Relaxed structures from a DFT study of Pd on Si's site in Si (Fd-3m)

They can include metastable forms and reference structures, such as a clean host or a free molecule. Learned potentials proposed many of the starting structures, and made any amorphous part.

A periodic cell (PdSi215, charge +1, net moment 1 μB), relaxed in HSE06:
216
Lattice="16.3327 0 0 0 0 16.3327 0 -16.3327 0" pbc="T T T"
Si 0.679 -15.655 0.686
Si 6.13 -15.654 0.686
Si 11.568 -15.654 0.681
Si 3.403 -12.932 0.683
Si 8.844 -12.931 0.67
Si 14.29 -12.932 0.68
Si 0.68 -10.21 0.678
Si 6.125 -10.21 0.673
Si 11.565 -10.209 0.675
Si 3.403 -7.493 0.673
Si 8.846 -7.487 0.679
Si 14.288 -7.488 0.678
Si 0.677 -4.774 0.69
Si 6.124 -4.766 0.682
Si 11.567 -4.765 0.682
Si 3.404 -2.046 0.688
Si 8.847 -2.043 0.684
Si 14.286 -2.044 0.687
Si 4.767 -14.291 2.041
Si 10.203 -14.291 2.041
Si 15.65 -14.291 2.041
Si 2.043 -11.567 2.039
Si 7.489 -11.569 2.034
Si 12.926 -11.569 2.036
Si 4.766 -8.847 2.035
Si 10.208 -8.847 2.038
Si 15.652 -8.846 2.037
Si 2.044 -6.125 2.041
Si 7.486 -6.125 2.041
Si 12.93 -6.125 2.041
Si 4.766 -3.402 2.048
Si 10.208 -3.403 2.044
Si 15.652 -3.404 2.045
Si 2.043 -0.682 2.044
Si 7.489 -0.68 2.049
Si 12.926 -0.68 2.046
Si 3.403 -15.65 3.4
Si 8.844 -15.651 3.413
Si 14.29 -15.65 3.403
Si 0.679 -12.927 3.396
Si 6.13 -12.928 3.397
Si 11.568 -12.928 3.401
Si 3.404 -10.204 3.395
Si 8.847 -10.207 3.398
Si 14.286 -10.205 3.395
Si 0.677 -7.476 3.392
Si 6.124 -7.484 3.4
Si 11.567 -7.484 3.401
Si 3.403 -4.756 3.41
Si 8.846 -4.762 3.404
Si 14.288 -4.761 3.405
Si 0.68 -2.04 3.405
Si 6.125 -2.039 3.409
Si 11.565 -2.04 3.407
Si 2.049 -8.824 4.741
Si 2.043 -14.286 4.755
Si 7.477 -14.285 4.773
Si 12.932 -14.29 4.765
Si 4.774 -11.561 4.75
Si 10.207 -11.568 4.761
Si 15.652 -11.563 4.753
Si 7.488 -8.843 4.76
Si 12.929 -8.845 4.761
Si 4.766 -6.118 4.764
Si 10.208 -6.122 4.763
Si 15.652 -6.121 4.762
Si 2.038 -3.39 4.776
Si 7.487 -3.398 4.768
Si 12.928 -3.399 4.767
Si 4.759 -0.673 4.769
Si 10.209 -0.676 4.772
Si 15.649 -0.68 4.762
Si 0.68 -15.644 6.114
Si 6.109 -15.65 6.139
Si 11.576 -15.649 6.131
Si 3.404 -12.917 6.102
Si 8.849 -12.929 6.125
Si 14.295 -12.918 6.122
Si 0.668 -10.166 6.083
Si 6.128 -10.204 6.121
Si 11.568 -10.205 6.122
Si 3.404 -7.479 6.12
Si 8.847 -7.482 6.123
Si 14.286 -7.478 6.122
Si 0.68 -4.762 6.126
Si 6.125 -4.757 6.127
Si 11.565 -4.758 6.126
Si 3.406 -2.022 6.144
Si 8.843 -2.035 6.131
Si 14.293 -2.039 6.127
Si 2.066 -11.5 7.416
Si 4.739 -14.262 7.502
Si 10.21 -14.29 7.487
Si 15.669 -14.289 7.485
Si 7.49 -11.564 7.48
Si 12.929 -11.568 7.484
Si 4.774 -8.834 7.477
Si 10.207 -8.844 7.484
Si 15.652 -8.837 7.48
Si 2.043 -6.122 7.484
Si 7.489 -6.117 7.486
Si 12.926 -6.12 7.486
Si 4.759 -3.397 7.493
Si 10.209 -3.394 7.49
Si 15.649 -3.405 7.486
Si 2.013 -0.655 7.511
Si 7.478 -0.672 7.494
Si 12.943 -0.673 7.493
Si 0.711 -12.831 8.748
Si 8.849 -15.65 8.849
Si 6.133 -12.927 8.843
Si 11.572 -12.93 8.847
Si 3.404 -10.186 8.834
Si 8.849 -10.209 8.845
Si 14.295 -10.206 8.834
Si 0.679 -7.48 8.844
Si 6.13 -7.48 8.845
Si 11.568 -7.485 8.844
Si 3.403 -4.766 8.849
Si 8.844 -4.753 8.848
Si 14.29 -4.763 8.848
Si 6.11 -2.028 8.849
Si 11.576 -2.035 8.849
Si 3.379 -15.615 8.886
Si 14.309 -15.641 8.857
Si 0.68 -2.052 8.855
Pd 1.897 -14.29 10.206
Si 7.487 -14.291 10.208
Si 12.934 -14.291 10.208
Si 4.739 -11.585 10.178
Si 10.21 -11.57 10.206
Si 15.669 -11.569 10.205
Si 7.477 -8.857 10.201
Si 2.043 -8.838 10.203
Si 12.932 -8.848 10.207
Si 4.767 -6.125 10.208
Si 10.203 -6.125 10.208
Si 15.65 -6.125 10.208
Si 2.043 -3.411 10.213
Si 7.478 -3.393 10.214
Si 12.933 -3.401 10.208
Si 4.74 -0.666 10.237
Si 10.21 -0.679 10.209
Si 15.671 -0.679 10.209
Si 3.379 -12.969 11.532
Si 6.134 -15.656 11.573
Si 11.572 -15.652 11.569
Si 8.849 -12.932 11.567
Si 14.31 -12.941 11.558
Si 0.68 -10.198 11.56
Si 6.109 -10.222 11.566
Si 11.576 -10.215 11.566
Si 3.403 -7.483 11.567
Si 8.844 -7.497 11.568
Si 14.29 -7.486 11.567
Si 0.679 -4.77 11.572
Si 6.13 -4.77 11.571
Si 11.568 -4.765 11.571
Si 3.405 -2.064 11.582
Si 8.85 -2.041 11.57
Si 14.296 -2.043 11.581
Si 0.715 -15.749 11.665
Si 4.74 -14.321 12.915
Si 10.21 -14.293 12.929
Si 15.671 -14.293 12.928
Si 2.013 -11.595 12.904
Si 7.478 -11.578 12.921
Si 12.943 -11.576 12.923
Si 4.759 -8.852 12.923
Si 10.209 -8.856 12.926
Si 15.649 -8.845 12.93
Si 2.043 -6.128 12.931
Si 7.489 -6.133 12.929
Si 12.926 -6.129 12.93
Si 4.774 -3.416 12.938
Si 10.207 -3.405 12.931
Si 15.652 -3.413 12.935
Si 7.491 -0.686 12.935
Si 12.93 -0.682 12.931
Si 2.067 -0.75 12.999
Si 3.405 -15.665 14.313
Si 8.85 -15.653 14.29
Si 14.296 -15.664 14.292
Si 0.68 -12.938 14.301
Si 6.11 -12.932 14.277
Si 11.576 -12.933 14.284
Si 3.406 -10.227 14.272
Si 8.843 -10.214 14.285
Si 14.293 -10.211 14.288
Si 0.68 -7.488 14.289
Si 6.125 -7.493 14.289
Si 11.565 -7.491 14.289
Si 3.404 -4.771 14.295
Si 8.847 -4.768 14.292
Si 14.286 -4.771 14.293
Si 0.669 -2.083 14.332
Si 6.128 -2.046 14.295
Si 11.568 -2.044 14.294
Si 7.478 -14.297 15.642
Si 12.933 -14.292 15.65
Si 4.759 -11.576 15.646
Si 10.209 -11.573 15.643
Si 2.038 -8.86 15.639
Si 7.487 -8.851 15.648
Si 12.929 -8.85 15.648
Si 2.043 -14.296 15.661
Si 15.649 -11.569 15.654
Si 4.766 -6.131 15.652
Si 10.208 -6.128 15.652
Si 15.652 -6.129 15.653
Si 2.049 -3.425 15.674
Si 7.488 -3.407 15.656
Si 12.929 -3.405 15.654
Si 4.774 -0.689 15.665
Si 10.207 -0.682 15.654
Si 15.652 -0.686 15.662

A periodic cell (PdSi215), relaxed in HSE06:
216
Lattice="16.3327 0 0 0 0 16.3327 0 -16.3327 0" pbc="T T T"
Si 6.131 -15.652 0.672
Si 0.683 -15.649 0.69
Si 11.553 -15.649 0.696
Si 3.409 -12.925 0.679
Si 8.842 -12.931 0.676
Si 14.287 -12.914 0.695
Si 0.682 -10.2 0.671
Si 6.124 -10.21 0.679
Si 11.567 -10.206 0.678
Si 3.403 -7.492 0.671
Si 8.846 -7.487 0.681
Si 14.288 -7.502 0.683
Si 0.683 -4.778 0.69
Si 6.127 -4.767 0.673
Si 11.56 -4.774 0.689
Si 3.416 -2.045 0.689
Si 8.829 -2.046 0.684
Si 14.286 -2.047 0.693
Si 4.776 -14.287 2.031
Si 15.652 -14.283 2.041
Si 2.046 -11.557 2.031
Si 7.486 -11.569 2.041
Si 15.652 -8.855 2.042
Si 4.764 -8.847 2.04
Si 10.208 -8.847 2.043
Si 2.046 -6.139 2.044
Si 7.486 -6.125 2.041
Si 12.926 -6.139 2.04
Si 4.778 -3.407 2.044
Si 10.194 -3.407 2.039
Si 15.652 -3.412 2.042
Si 2.05 -0.681 2.04
Si 7.486 -0.679 2.041
Si 12.922 -0.681 2.043
Si 10.196 -14.287 2.051
Si 12.926 -11.557 2.052
Si 8.841 -15.652 3.411
Si 3.42 -15.649 3.387
Si 14.289 -15.649 3.393
Si 0.685 -12.914 3.388
Si 6.13 -12.931 3.407
Si 11.563 -12.925 3.404
Si 3.405 -10.206 3.405
Si 8.848 -10.21 3.404
Si 14.29 -10.2 3.411
Si 0.684 -7.502 3.4
Si 6.126 -7.487 3.402
Si 11.569 -7.492 3.412
Si 3.412 -4.774 3.394
Si 8.845 -4.767 3.41
Si 14.289 -4.778 3.393
Si 0.686 -2.047 3.39
Si 6.143 -2.046 3.399
Si 11.556 -2.045 3.394
Si 2.06 -14.273 4.728
Si 15.65 -6.142 4.749
Si 2.05 -3.41 4.744
Si 12.918 -3.416 4.737
Si 4.79 -0.675 4.74
Si 15.656 -0.681 4.739
Si 7.486 -14.29 4.777
Si 12.93 -14.289 4.755
Si 4.768 -11.568 4.765
Si 10.208 -11.567 4.772
Si 15.659 -11.561 4.758
Si 2.044 -8.851 4.773
Si 7.488 -8.847 4.764
Si 12.932 -8.844 4.781
Si 4.768 -6.127 4.768
Si 10.209 -6.127 4.771
Si 7.493 -3.403 4.777
Si 10.207 -0.685 4.764
Si 6.122 -15.653 6.135
Si 11.574 -15.652 6.115
Si 0.702 -15.637 6.065
Si 3.405 -12.929 6.123
Si 8.855 -12.932 6.136
Si 14.292 -12.924 6.105
Si 0.682 -10.212 6.135
Si 6.13 -10.208 6.127
Si 11.572 -10.213 6.138
Si 3.406 -7.485 6.132
Si 8.849 -7.489 6.13
Si 14.293 -7.477 6.139
Si 0.689 -4.784 6.089
Si 6.127 -4.766 6.133
Si 11.572 -4.762 6.128
Si 3.44 -2.051 6.074
Si 14.284 -2.056 6.075
Si 8.857 -2.041 6.139
Si 15.678 -14.289 7.432
Si 15.65 -3.416 7.417
Si 2.091 -0.662 7.386
Si 4.752 -14.293 7.495
Si 10.222 -14.3 7.491
Si 2.041 -11.581 7.495
Si 7.488 -11.57 7.492
Si 12.94 -11.582 7.491
Si 4.766 -8.85 7.49
Si 10.214 -8.844 7.494
Si 15.653 -8.846 7.493
Si 2.037 -6.118 7.484
Si 7.493 -6.124 7.492
Si 12.941 -6.101 7.503
Si 4.76 -3.398 7.484
Si 10.229 -3.396 7.501
Si 7.488 -0.68 7.493
Si 12.949 -0.697 7.453
Si 0.648 -1.951 8.656
Si 3.378 -15.663 8.844
Si 14.416 -15.738 8.758
Si 0.674 -12.954 8.847
Si 6.121 -12.933 8.849
Si 3.4 -10.213 8.849
Si 6.117 -7.476 8.849
Si 3.357 -4.718 8.846
Si 6.12 -2.04 8.849
Si 8.854 -15.654 8.852
Si 11.621 -12.982 8.857
Si 8.861 -10.218 8.851
Si 14.294 -10.213 8.852
Si 0.679 -7.479 8.85
Si 11.577 -7.475 8.851
Si 8.857 -4.758 8.851
Si 14.31 -4.723 8.855
Si 11.603 -2.028 8.857
Si 1.945 -14.386 10.223
Si 13.028 -14.386 10.192
Si 7.486 -14.293 10.208
Si 4.737 -11.596 10.211
Si 10.236 -11.596 10.204
Si 15.652 -11.583 10.208
Si 2.039 -8.846 10.207
Si 7.486 -8.849 10.208
Si 12.933 -8.846 10.209
Si 4.739 -6.1 10.2
Si 10.233 -6.1 10.216
Si 15.652 -6.109 10.208
Si 7.486 -3.401 10.208
Si 1.951 -3.306 10.173
Si 13.021 -3.307 10.243
Pd 15.649 -0.803 10.208
Si 4.75 -0.68 10.204
Si 10.222 -0.68 10.211
Si 6.118 -15.654 11.563
Si 11.595 -15.664 11.571
Si 3.351 -12.982 11.559
Si 14.299 -12.954 11.569
Si 8.852 -12.933 11.567
Si 0.678 -10.213 11.564
Si 6.111 -10.219 11.564
Si 11.572 -10.213 11.567
Si 3.395 -7.475 11.564
Si 8.855 -7.476 11.566
Si 14.293 -7.479 11.566
Si 6.116 -4.759 11.564
Si 0.662 -4.723 11.561
Si 11.615 -4.718 11.569
Si 3.37 -2.029 11.559
Si 8.852 -2.04 11.566
Si 0.556 -15.74 11.654
Si 14.325 -1.955 11.763
Si 4.749 -14.3 12.924
Si 10.221 -14.294 12.92
Si 2.032 -11.582 12.924
Si 7.484 -11.57 12.924
Si 12.931 -11.581 12.921
Si 4.758 -8.844 12.922
Si 10.206 -8.85 12.925
Si 15.652 -8.847 12.922
Si 2.032 -6.101 12.913
Si 7.479 -6.125 12.923
Si 12.935 -6.119 12.932
Si 4.744 -3.396 12.915
Si 10.212 -3.398 12.932
Si 7.484 -0.68 12.923
Si 15.627 -14.291 12.982
Si 15.655 -3.419 13.001
Si 2.022 -0.698 12.962
Si 12.881 -0.663 13.029
Si 3.398 -15.652 14.3
Si 8.85 -15.653 14.281
Si 0.68 -12.925 14.31
Si 6.117 -12.932 14.28
Si 11.568 -12.93 14.292
Si 3.4 -10.213 14.278
Si 8.842 -10.208 14.288
Si 14.291 -10.213 14.28
Si 0.679 -7.477 14.277
Si 6.123 -7.489 14.286
Si 11.566 -7.486 14.284
Si 3.4 -4.762 14.288
Si 8.845 -4.767 14.282
Si 14.282 -4.786 14.328
Si 0.688 -2.056 14.341
Si 11.532 -2.051 14.342
Si 6.116 -2.041 14.277
Si 14.27 -15.638 14.35
Si 7.486 -14.29 15.638
Si 4.764 -11.567 15.644
Si 12.928 -8.852 15.642
Si 2.04 -8.844 15.635
Si 4.763 -6.127 15.645
Si 10.204 -6.128 15.648
Si 7.479 -3.403 15.639
Si 2.042 -14.289 15.661
Si 12.912 -14.273 15.687
Si 10.204 -11.568 15.65
Si 15.646 -11.562 15.657
Si 7.484 -8.847 15.651
Si 15.655 -6.143 15.668
Si 2.054 -3.416 15.679
Si 12.922 -3.41 15.672
Si 4.765 -0.685 15.651
Si 10.182 -0.676 15.676
Si 15.649 -0.681 15.677
